Relaxed structures: P63mc BeO(0001)B on Cmc21 Mg2PN3(100)

8 cells of BeO(0001)B on 2 of Mg2PN3(100), with [11-20] along [010]; the film is strained by +4.8% and +0.6% in the plane and −0.9% along its normal. The learned potential PET-MAD placed the film on the substrate, for up to three pairs of terminations. DFT then relaxed up to 6 Å on each side of the interface, with the rest of the substrate held and the rest of the film rigid, and the same atoms of each slab alone.

The interface (72 Be, 32 Mg, 48 N, 72 O and 16 P atoms), relaxed in r2SCAN+rVV10:
240
Lattice="0 5.6369 0 -9.3732 0 0 0 0 50.4" pbc="T T F"
Mg -6.992 1.897 6.546
Mg -2.306 1.897 6.546
Mg -9.336 3.744 6.547
Mg -4.649 3.744 6.547
N -4.902 1.73 6.65
N -0.215 1.73 6.65
N -7.245 3.909 6.651
N -2.558 3.909 6.651
N -7.603 0.615 8.041
N -2.916 0.615 8.041
P -9.27 0.933 8.016
P -4.583 0.933 8.016
P -6.926 4.706 8.018
P -2.24 4.706 8.018
N -5.26 5.025 8.041
N -0.573 5.025 8.041
N -4.918 1.713 9.406
N -0.231 1.713 9.406
N -7.262 3.925 9.406
N -2.575 3.925 9.406
Mg -7.039 1.876 9.634
Mg -2.352 1.876 9.634
Mg -4.696 3.761 9.632
Mg -0.009 3.761 9.632
Mg -4.694 0.936 11.308
Mg -0.007 0.936 11.308
Mg -7.037 4.701 11.308
Mg -2.35 4.701 11.308
N -7.266 1.11 11.53
N -2.58 1.11 11.53
N -4.923 4.527 11.53
N -0.237 4.527 11.53
P -6.929 1.905 12.893
P -2.243 1.905 12.893
N -5.267 2.199 12.893
N -0.58 2.199 12.893
N -7.61 3.438 12.893
N -2.923 3.438 12.893
P -9.273 3.732 12.893
P -4.586 3.732 12.893
N -7.266 1.11 14.256
N -2.58 1.11 14.256
N -4.923 4.527 14.256
N -0.237 4.527 14.256
Mg -4.694 0.936 14.478
Mg -0.007 0.936 14.478
Mg -7.037 4.701 14.478
Mg -2.35 4.701 14.478
Mg -7.037 1.882 16.157
Mg -2.35 1.882 16.157
Mg -4.694 3.755 16.157
Mg -0.007 3.755 16.157
N -4.923 1.709 16.38
N -0.237 1.709 16.38
N -7.266 3.928 16.38
N -2.58 3.928 16.38
N -7.61 0.62 17.743
N -2.923 0.62 17.743
P -9.273 0.913 17.743
P -4.586 0.913 17.743
P -6.929 4.724 17.743
P -2.243 4.724 17.743
N -5.267 5.017 17.743
N -0.58 5.017 17.743
N -4.923 1.709 19.106
N -0.237 1.709 19.106
N -7.266 3.928 19.106
N -2.58 3.928 19.106
Mg -7.006 1.893 19.317
Mg -2.375 1.879 19.316
Mg -4.691 3.745 19.306
Mg -0.011 3.756 19.339
Mg -9.305 0.934 20.96
Mg -7.065 4.684 21.048
Mg -2.338 4.703 21.021
Mg -4.758 0.919 21.068
N -2.645 1.088 21.162
N -4.979 4.449 21.175
N -7.19 1.167 21.267
N -0.171 4.562 21.289
P -2.23 1.855 22.515
N -0.556 2.163 22.455
N -2.93 3.388 22.561
P -9.294 3.68 22.626
P -4.577 3.77 22.58
P -6.933 1.948 22.661
N -5.283 2.222 22.807
N -7.607 3.488 22.758
N -4.779 4.737 23.839
N -2.39 1.012 23.86
N -7.48 1.103 23.964
N -0.453 4.331 24.009
Mg -0.303 0.78 24.079
Mg -4.355 1.074 24.349
Mg -2.641 4.604 24.257
Mg -6.736 4.792 24.333
Be -7.363 1.705 25.405
Be -0.461 3.801 25.513
O -3.78 0.916 26.371
O -6.19 2.252 26.353
O -1.259 2.459 26.37
O -8.448 3.738 26.415
O -3.683 3.724 26.435
O -6.136 5.09 26.433
O -1.311 5.088 26.398
O -8.36 0.979 26.476
Be -2.18 0.946 26.785
Be -4.452 2.343 26.88
Be -4.495 5.091 26.857
Be -9.175 2.32 27.049
Be -6.844 3.724 26.959
Be -2.199 3.725 26.996
Be -9.148 5.229 27.007
Be -6.755 0.785 27.098
O -2.127 0.928 28.517
O -9.153 2.322 28.636
O -4.492 2.322 28.559
O -6.823 3.708 28.592
O -2.126 3.733 28.614
O -4.479 5.133 28.574
O -9.145 5.16 28.606
O -6.8 0.89 28.653
Be -3.711 0.907 29.075
Be -6.032 2.318 29.128
Be -1.378 2.318 29.119
Be -8.385 3.731 29.137
Be -3.716 3.734 29.102
Be -6.02 5.113 29.135
Be -1.376 5.155 29.105
Be -8.385 0.915 29.154
O -8.403 0.909 30.756
O -3.716 0.909 30.756
O -6.059 2.318 30.756
O -1.373 2.318 30.756
O -8.403 3.727 30.756
O -3.716 3.727 30.756
O -6.059 5.137 30.756
O -1.373 5.137 30.756
Be -6.827 0.909 31.272
Be -2.14 0.909 31.272
Be -9.17 2.318 31.272
Be -4.484 2.318 31.272
Be -6.827 3.727 31.272
Be -2.14 3.727 31.272
Be -9.17 5.136 31.272
Be -4.484 5.136 31.272
O -6.812 0.908 32.921
O -2.126 0.908 32.921
O -9.156 2.318 32.921
O -4.469 2.318 32.921
O -6.812 3.727 32.921
O -2.126 3.727 32.921
O -9.156 5.136 32.921
O -4.469 5.136 32.921
Be -8.389 0.909 33.436
Be -3.702 0.909 33.436
Be -6.045 2.318 33.436
Be -1.359 2.318 33.436
Be -8.389 3.728 33.436
Be -3.702 3.728 33.436
Be -6.045 5.137 33.436
Be -1.359 5.137 33.436
O -8.403 0.909 35.085
O -3.716 0.909 35.085
O -6.059 2.318 35.085
O -1.373 2.318 35.085
O -8.403 3.727 35.085
O -3.716 3.727 35.085
O -6.059 5.137 35.085
O -1.373 5.137 35.085
Be -6.827 0.909 35.601
Be -2.14 0.909 35.601
Be -9.17 2.318 35.601
Be -4.484 2.318 35.601
Be -6.827 3.727 35.601
Be -2.14 3.727 35.601
Be -9.17 5.136 35.601
Be -4.484 5.136 35.601
O -6.812 0.908 37.25
O -2.126 0.908 37.25
O -9.156 2.318 37.25
O -4.469 2.318 37.25
O -6.812 3.727 37.25
O -2.126 3.727 37.25
O -9.156 5.136 37.25
O -4.469 5.136 37.25
Be -8.389 0.909 37.765
Be -3.702 0.909 37.765
Be -6.045 2.318 37.765
Be -1.359 2.318 37.765
Be -8.389 3.728 37.765
Be -3.702 3.728 37.765
Be -6.045 5.137 37.765
Be -1.359 5.137 37.765
O -8.403 0.909 39.414
O -3.716 0.909 39.414
O -6.059 2.318 39.414
O -1.373 2.318 39.414
O -8.403 3.727 39.414
O -3.716 3.727 39.414
O -6.059 5.137 39.414
O -1.373 5.137 39.414
Be -6.827 0.909 39.93
Be -2.14 0.909 39.93
Be -9.17 2.318 39.93
Be -4.484 2.318 39.93
Be -6.827 3.727 39.93
Be -2.14 3.727 39.93
Be -9.17 5.136 39.93
Be -4.484 5.136 39.93
O -6.806 0.907 41.561
O -2.138 0.906 41.568
O -9.148 2.329 41.576
O -4.461 2.304 41.575
O -6.824 3.725 41.568
O -2.12 3.725 41.561
O -9.148 5.122 41.575
O -4.461 5.147 41.576
Be -3.705 0.908 42.017
Be -8.391 3.727 42.017
Be -8.34 0.908 42.133
Be -6.063 2.283 42.128
Be -1.376 2.351 42.128
Be -3.654 3.726 42.133
Be -1.377 5.102 42.128
Be -6.063 5.169 42.128
O -8.469 0.907 43.723
O -1.326 2.225 43.719
O -6.013 2.411 43.72
O -3.783 3.726 43.723
O -6.013 5.043 43.719
O -1.326 5.23 43.72
O -3.716 0.908 43.754
O -8.403 3.727 43.754
Be -2.093 0.909 43.889
Be -9.178 2.269 43.891
Be -4.491 2.364 43.893
Be -6.78 3.727 43.889
Be -4.491 5.088 43.891
Be -9.177 5.182 43.893

The strained slab of P63mc BeO(0001)B alone (72 Be and 72 O atoms), relaxed in r2SCAN+rVV10:
144
Lattice="0 5.6369 0 -9.3732 0 0 0 0 32" pbc="T T F"
Be -7.594 2.313 7
Be -2.907 2.313 7
O -8.334 1.021 7.49
O -3.647 1.022 7.49
O -6.144 2.313 7.532
O -1.457 2.313 7.531
O -8.334 3.604 7.49
O -3.647 3.604 7.49
O -6.007 5.131 7.611
O -1.321 5.131 7.611
Be -9.153 5.132 7.932
Be -4.466 5.131 7.932
Be -6.75 0.777 8.114
Be -2.063 0.777 8.115
Be -9.309 2.313 8.091
Be -4.623 2.312 8.091
Be -6.75 3.849 8.115
Be -2.063 3.849 8.114
O -6.79 0.898 9.729
O -2.103 0.899 9.729
O -9.171 2.313 9.699
O -4.485 2.312 9.699
O -6.79 3.727 9.729
O -2.104 3.727 9.729
O -9.1 5.131 9.659
O -4.413 5.131 9.66
Be -8.369 0.892 10.223
Be -3.683 0.892 10.223
Be -6.042 2.312 10.249
Be -1.355 2.313 10.249
Be -8.37 3.733 10.223
Be -3.683 3.733 10.223
Be -6.001 5.131 10.23
Be -1.314 5.131 10.23
O -8.383 0.903 11.866
O -3.696 0.903 11.866
O -6.04 2.312 11.866
O -1.353 2.312 11.866
O -8.383 3.721 11.866
O -3.696 3.721 11.866
O -6.04 5.131 11.866
O -1.353 5.131 11.866
Be -6.807 0.903 12.382
Be -2.12 0.903 12.382
Be -9.15 2.312 12.382
Be -4.464 2.312 12.382
Be -6.807 3.721 12.382
Be -2.12 3.721 12.382
Be -9.15 5.13 12.382
Be -4.464 5.13 12.382
O -6.792 0.902 14.031
O -2.106 0.902 14.031
O -9.136 2.312 14.031
O -4.449 2.312 14.031
O -6.792 3.721 14.031
O -2.106 3.721 14.031
O -9.136 5.13 14.031
O -4.449 5.13 14.031
Be -8.369 0.903 14.546
Be -3.682 0.903 14.546
Be -6.025 2.312 14.546
Be -1.339 2.312 14.546
Be -8.369 3.722 14.546
Be -3.682 3.722 14.546
Be -6.025 5.131 14.546
Be -1.339 5.131 14.546
O -8.383 0.903 16.195
O -3.696 0.903 16.195
O -6.04 2.312 16.195
O -1.353 2.312 16.195
O -8.383 3.721 16.195
O -3.696 3.721 16.195
O -6.04 5.131 16.195
O -1.353 5.131 16.195
Be -6.807 0.903 16.711
Be -2.12 0.903 16.711
Be -9.15 2.312 16.711
Be -4.464 2.312 16.711
Be -6.807 3.721 16.711
Be -2.12 3.721 16.711
Be -9.15 5.13 16.711
Be -4.464 5.13 16.711
O -6.792 0.902 18.36
O -2.106 0.902 18.36
O -9.136 2.312 18.36
O -4.449 2.312 18.36
O -6.792 3.721 18.36
O -2.106 3.721 18.36
O -9.136 5.13 18.36
O -4.449 5.13 18.36
Be -8.369 0.903 18.875
Be -3.682 0.903 18.875
Be -6.025 2.312 18.875
Be -1.339 2.312 18.875
Be -8.369 3.722 18.875
Be -3.682 3.722 18.875
Be -6.025 5.131 18.875
Be -1.339 5.131 18.875
O -8.383 0.903 20.524
O -3.696 0.903 20.524
O -6.04 2.312 20.524
O -1.353 2.312 20.524
O -8.383 3.721 20.524
O -3.696 3.721 20.524
O -6.04 5.131 20.524
O -1.353 5.131 20.524
Be -6.807 0.903 21.04
Be -2.12 0.903 21.04
Be -9.15 2.312 21.04
Be -4.464 2.312 21.04
Be -6.807 3.721 21.04
Be -2.12 3.721 21.04
Be -9.15 5.13 21.04
Be -4.464 5.13 21.04
O -6.787 0.9 22.672
O -2.118 0.9 22.678
O -9.128 2.323 22.686
O -4.441 2.297 22.685
O -6.805 3.719 22.678
O -2.1 3.719 22.672
O -9.128 5.116 22.685
O -4.441 5.141 22.686
Be -3.685 0.902 23.128
Be -8.371 3.721 23.128
Be -8.32 0.901 23.244
Be -6.043 2.277 23.238
Be -1.357 2.345 23.238
Be -3.634 3.72 23.244
Be -1.357 5.096 23.238
Be -6.043 5.163 23.238
O -8.449 0.901 24.833
O -1.306 2.219 24.829
O -5.993 2.405 24.83
O -3.763 3.72 24.833
O -5.993 5.037 24.829
O -1.306 5.224 24.83
O -3.696 0.902 24.864
O -8.383 3.72 24.864
Be -2.073 0.903 24.999
Be -9.158 2.263 25.002
Be -4.471 2.357 25.003
Be -6.76 3.721 24.999
Be -4.471 5.081 25.002
Be -9.158 5.176 25.003

The interface (72 Be, 32 Mg, 48 N, 72 O and 16 P atoms), relaxed in r2SCAN+rVV10:
240
Lattice="0 5.6369 0 -9.3732 0 0 0 0 51.84" pbc="T T F"
Mg -6.992 1.897 6.585
Mg -2.306 1.897 6.585
Mg -9.336 3.744 6.586
Mg -4.649 3.744 6.586
N -4.902 1.73 6.689
N -0.215 1.73 6.689
N -7.245 3.909 6.69
N -2.558 3.909 6.69
N -7.603 0.615 8.08
N -2.916 0.615 8.08
P -9.27 0.933 8.056
P -4.583 0.933 8.056
P -6.926 4.706 8.057
P -2.24 4.706 8.057
N -5.26 5.025 8.081
N -0.573 5.025 8.081
N -4.918 1.713 9.445
N -0.231 1.713 9.445
N -7.262 3.925 9.445
N -2.575 3.925 9.445
Mg -7.039 1.876 9.674
Mg -2.352 1.876 9.674
Mg -4.696 3.761 9.672
Mg -0.009 3.761 9.672
Mg -4.694 0.936 11.347
Mg -0.007 0.936 11.347
Mg -7.037 4.701 11.347
Mg -2.35 4.701 11.347
N -7.266 1.11 11.569
N -2.58 1.11 11.569
N -4.923 4.527 11.569
N -0.237 4.527 11.569
P -6.929 1.905 12.932
P -2.243 1.905 12.932
N -5.267 2.199 12.932
N -0.58 2.199 12.932
N -7.61 3.438 12.932
N -2.923 3.438 12.932
P -9.273 3.732 12.932
P -4.586 3.732 12.932
N -7.266 1.11 14.296
N -2.58 1.11 14.296
N -4.923 4.527 14.296
N -0.237 4.527 14.296
Mg -4.694 0.936 14.518
Mg -0.007 0.936 14.518
Mg -7.037 4.701 14.518
Mg -2.35 4.701 14.518
Mg -7.037 1.882 16.197
Mg -2.35 1.882 16.197
Mg -4.694 3.755 16.197
Mg -0.007 3.755 16.197
N -4.923 1.709 16.419
N -0.237 1.709 16.419
N -7.266 3.928 16.419
N -2.58 3.928 16.419
N -7.61 0.62 17.782
N -2.923 0.62 17.782
P -9.273 0.913 17.782
P -4.586 0.913 17.782
P -6.929 4.724 17.782
P -2.243 4.724 17.782
N -5.267 5.017 17.782
N -0.58 5.017 17.782
N -4.923 1.709 19.145
N -0.237 1.709 19.145
N -7.266 3.928 19.145
N -2.58 3.928 19.145
Mg -7.047 1.879 19.336
Mg -2.325 1.891 19.322
Mg -0.014 3.748 19.392
Mg -4.706 3.755 19.388
Mg -4.594 0.905 21.001
Mg -0.092 0.895 21.051
Mg -2.367 4.641 21.096
Mg -7.053 4.677 21.087
N -7.338 1.075 21.156
N -2.472 1.088 21.172
N -0.274 4.435 21.374
N -4.905 4.536 21.359
P -6.932 1.783 22.535
N -5.278 2.135 22.524
P -2.289 1.745 22.651
N -7.622 3.319 22.657
N -2.923 3.321 22.664
P -9.278 3.597 22.702
P -4.57 3.626 22.653
N -0.601 2.071 22.791
N -2.82 0.834 23.82
N -7.144 0.883 23.833
Mg -4.878 0.837 24.134
N -4.92 4.32 24.113
N -0.144 4.404 24.118
Mg -2.426 4.566 24.248
Mg -9.142 0.875 24.27
Mg -7.08 4.529 24.254
Be -5.037 3.659 25.587
Be -0.339 4.555 25.712
O -6.547 4.063 26.19
O -1.851 4.295 26.21
O -8.735 0.109 26.258
O -4.048 2.633 26.254
O -6.28 1.335 26.481
O -1.602 1.383 26.467
Be -2.476 2.755 26.836
Be -7.125 5.604 26.891
Be -6.823 2.745 26.995
Be -2.149 5.627 27.001
Be -0.227 1.099 27.087
Be -4.889 1.646 27.077
O -7.096 2.764 28.522
O -2.42 2.795 28.511
O -7.104 5.565 28.523
O -2.41 5.599 28.526
O -4.732 1.363 28.575
O -0.049 1.363 28.578
O -4.748 4.195 28.616
O -0.06 4.168 28.6
Be -6.343 1.325 29.095
Be -1.668 1.407 29.094
Be -8.688 2.828 29.077
Be -3.978 2.859 29.089
Be -6.27 4.202 29.075
Be -1.591 4.153 29.067
Be -8.669 5.506 29.093
Be -4.004 5.534 29.078
O -6.339 1.363 30.72
O -1.653 1.363 30.72
O -8.683 2.772 30.72
O -3.996 2.772 30.72
O -6.339 4.181 30.72
O -1.653 4.181 30.72
O -8.683 5.59 30.72
O -3.996 5.59 30.72
Be -4.763 1.364 31.235
Be -0.076 1.364 31.235
Be -7.106 2.773 31.235
Be -2.42 2.773 31.235
Be -4.763 4.182 31.235
Be -0.076 4.182 31.235
Be -7.106 5.591 31.235
Be -2.42 5.591 31.235
O -4.749 1.363 32.884
O -0.062 1.363 32.884
O -7.092 2.773 32.884
O -2.406 2.773 32.884
O -4.749 4.182 32.884
O -0.062 4.182 32.884
O -7.092 5.591 32.884
O -2.406 5.591 32.884
Be -6.325 1.363 33.4
Be -1.638 1.363 33.4
Be -8.668 2.772 33.4
Be -3.982 2.772 33.4
Be -6.325 4.182 33.4
Be -1.638 4.182 33.4
Be -8.668 5.591 33.4
Be -3.982 5.591 33.4
O -6.339 1.363 35.049
O -1.653 1.363 35.049
O -8.683 2.772 35.049
O -3.996 2.772 35.049
O -6.339 4.181 35.049
O -1.653 4.181 35.049
O -8.683 5.59 35.049
O -3.996 5.59 35.049
Be -4.763 1.364 35.564
Be -0.076 1.364 35.564
Be -7.106 2.773 35.564
Be -2.42 2.773 35.564
Be -4.763 4.182 35.564
Be -0.076 4.182 35.564
Be -7.106 5.591 35.564
Be -2.42 5.591 35.564
O -4.749 1.363 37.213
O -0.062 1.363 37.213
O -7.092 2.773 37.213
O -2.406 2.773 37.213
O -4.749 4.182 37.213
O -0.062 4.182 37.213
O -7.092 5.591 37.213
O -2.406 5.591 37.213
Be -6.325 1.363 37.729
Be -1.638 1.363 37.729
Be -8.668 2.772 37.729
Be -3.982 2.772 37.729
Be -6.325 4.182 37.729
Be -1.638 4.182 37.729
Be -8.668 5.591 37.729
Be -3.982 5.591 37.729
O -6.339 1.363 39.378
O -1.653 1.363 39.378
O -8.683 2.772 39.378
O -3.996 2.772 39.378
O -6.339 4.181 39.378
O -1.653 4.181 39.378
O -8.683 5.59 39.378
O -3.996 5.59 39.378
Be -4.763 1.364 39.893
Be -0.076 1.364 39.893
Be -7.106 2.773 39.893
Be -2.42 2.773 39.893
Be -4.763 4.182 39.893
Be -0.076 4.182 39.893
Be -7.106 5.591 39.893
Be -2.42 5.591 39.893
O -4.736 1.359 41.545
O -7.104 2.775 41.539
O -2.404 2.78 41.513
O -0.049 4.178 41.545
O -7.091 5.598 41.513
O -2.417 5.593 41.539
O -0.045 1.376 41.552
O -4.732 4.194 41.552
Be -1.624 1.345 41.994
Be -6.316 1.389 42.011
Be -3.996 2.78 42.011
Be -6.31 4.163 41.994
Be -1.629 4.207 42.011
Be -8.683 5.598 42.011
Be -8.659 2.781 42.211
Be -3.973 5.599 42.211
O -6.361 1.285 43.619
O -1.671 1.396 43.606
O -3.942 2.771 43.627
O -1.674 4.104 43.619
O -6.358 4.214 43.606
O -8.629 5.59 43.627
Be -2.398 2.747 43.73
Be -7.085 5.565 43.73
O -3.97 0.008 44.014
O -8.657 2.827 44.014
Be -4.873 1.536 44.316
Be -0.186 4.355 44.316
Be -0.271 1.022 44.354
Be -6.924 2.749 44.36
Be -4.958 3.841 44.354
Be -2.238 5.568 44.36
O -5.607 2.737 45.297
O -0.92 5.555 45.297

The strained slab of P63mc BeO(0001)B alone (72 Be and 72 O atoms), relaxed in r2SCAN+rVV10:
144
Lattice="0 5.6369 0 -9.3732 0 0 0 0 32" pbc="T T F"
O -1.636 1.322 6.596
O -6.322 1.352 6.596
O -3.98 2.746 6.595
O -6.322 4.141 6.596
O -1.636 4.171 6.596
O -8.668 5.565 6.596
Be -2.396 2.746 6.967
Be -7.084 5.565 6.966
Be -0.198 1.069 7.077
Be -4.884 1.606 7.077
Be -6.805 2.747 7.07
Be -4.884 3.887 7.077
Be -0.198 4.424 7.077
Be -2.119 5.565 7.071
O -4.714 1.317 8.655
O -0.028 1.357 8.655
O -7.087 2.746 8.658
O -2.378 2.746 8.712
O -0.028 4.136 8.655
O -4.715 4.175 8.655
O -7.065 5.565 8.711
O -2.401 5.565 8.659
Be -6.317 1.302 9.193
Be -1.631 1.371 9.193
Be -8.643 2.746 9.192
Be -3.92 2.746 9.197
Be -1.631 4.121 9.193
Be -6.318 4.19 9.193
Be -8.607 5.565 9.197
Be -3.958 5.565 9.192
O -6.315 1.337 10.829
O -1.628 1.337 10.829
O -8.658 2.746 10.829
O -3.971 2.746 10.829
O -6.315 4.155 10.829
O -1.628 4.155 10.829
O -8.658 5.564 10.829
O -3.971 5.564 10.829
Be -4.739 1.337 11.345
Be -0.052 1.337 11.345
Be -7.082 2.747 11.345
Be -2.395 2.747 11.345
Be -4.739 4.156 11.345
Be -0.052 4.156 11.345
Be -7.082 5.565 11.345
Be -2.395 5.565 11.345
O -4.724 1.337 12.994
O -0.038 1.337 12.994
O -7.068 2.746 12.994
O -2.381 2.746 12.994
O -4.724 4.156 12.994
O -0.038 4.156 12.994
O -7.068 5.565 12.994
O -2.381 5.565 12.994
Be -6.3 1.337 13.51
Be -1.614 1.337 13.51
Be -8.644 2.746 13.51
Be -3.957 2.746 13.51
Be -6.3 4.155 13.51
Be -1.614 4.155 13.51
Be -8.644 5.565 13.51
Be -3.957 5.565 13.51
O -6.315 1.337 15.158
O -1.628 1.337 15.158
O -8.658 2.746 15.158
O -3.971 2.746 15.158
O -6.315 4.155 15.158
O -1.628 4.155 15.158
O -8.658 5.564 15.158
O -3.971 5.564 15.158
Be -4.739 1.337 15.674
Be -0.052 1.337 15.674
Be -7.082 2.747 15.674
Be -2.395 2.747 15.674
Be -4.739 4.156 15.674
Be -0.052 4.156 15.674
Be -7.082 5.565 15.674
Be -2.395 5.565 15.674
O -4.724 1.337 17.323
O -0.038 1.337 17.323
O -7.068 2.746 17.323
O -2.381 2.746 17.323
O -4.724 4.156 17.323
O -0.038 4.156 17.323
O -7.068 5.565 17.323
O -2.381 5.565 17.323
Be -6.3 1.337 17.839
Be -1.614 1.337 17.839
Be -8.644 2.746 17.839
Be -3.957 2.746 17.839
Be -6.3 4.155 17.839
Be -1.614 4.155 17.839
Be -8.644 5.565 17.839
Be -3.957 5.565 17.839
O -6.315 1.337 19.487
O -1.628 1.337 19.487
O -8.658 2.746 19.487
O -3.971 2.746 19.487
O -6.315 4.155 19.487
O -1.628 4.155 19.487
O -8.658 5.564 19.487
O -3.971 5.564 19.487
Be -4.739 1.337 20.003
Be -0.052 1.337 20.003
Be -7.082 2.747 20.003
Be -2.395 2.747 20.003
Be -4.739 4.156 20.003
Be -0.052 4.156 20.003
Be -7.082 5.565 20.003
Be -2.395 5.565 20.003
O -7.079 2.749 21.648
O -2.38 2.754 21.623
O -7.066 5.572 21.623
O -2.393 5.567 21.648
O -4.711 1.333 21.655
O -0.021 1.349 21.662
O -4.707 4.168 21.662
O -0.025 4.152 21.655
Be -1.599 1.319 22.104
Be -6.291 1.363 22.121
Be -3.972 2.753 22.121
Be -6.286 4.137 22.104
Be -1.604 4.181 22.121
Be -8.658 5.572 22.121
Be -8.635 2.755 22.321
Be -3.948 5.573 22.321
O -6.336 1.259 23.728
O -1.647 1.369 23.716
O -3.918 2.745 23.736
O -1.65 4.078 23.728
O -6.333 4.188 23.716
O -8.604 5.564 23.736
Be -2.374 2.72 23.84
Be -7.06 5.539 23.84
O -8.632 2.801 24.123
O -3.946 5.619 24.123
Be -4.848 1.51 24.426
Be -0.162 4.329 24.426
Be -0.247 0.996 24.463
Be -6.9 2.723 24.47
Be -4.933 3.814 24.463
Be -2.213 5.542 24.47
O -5.582 2.711 25.407
O -0.895 5.529 25.407
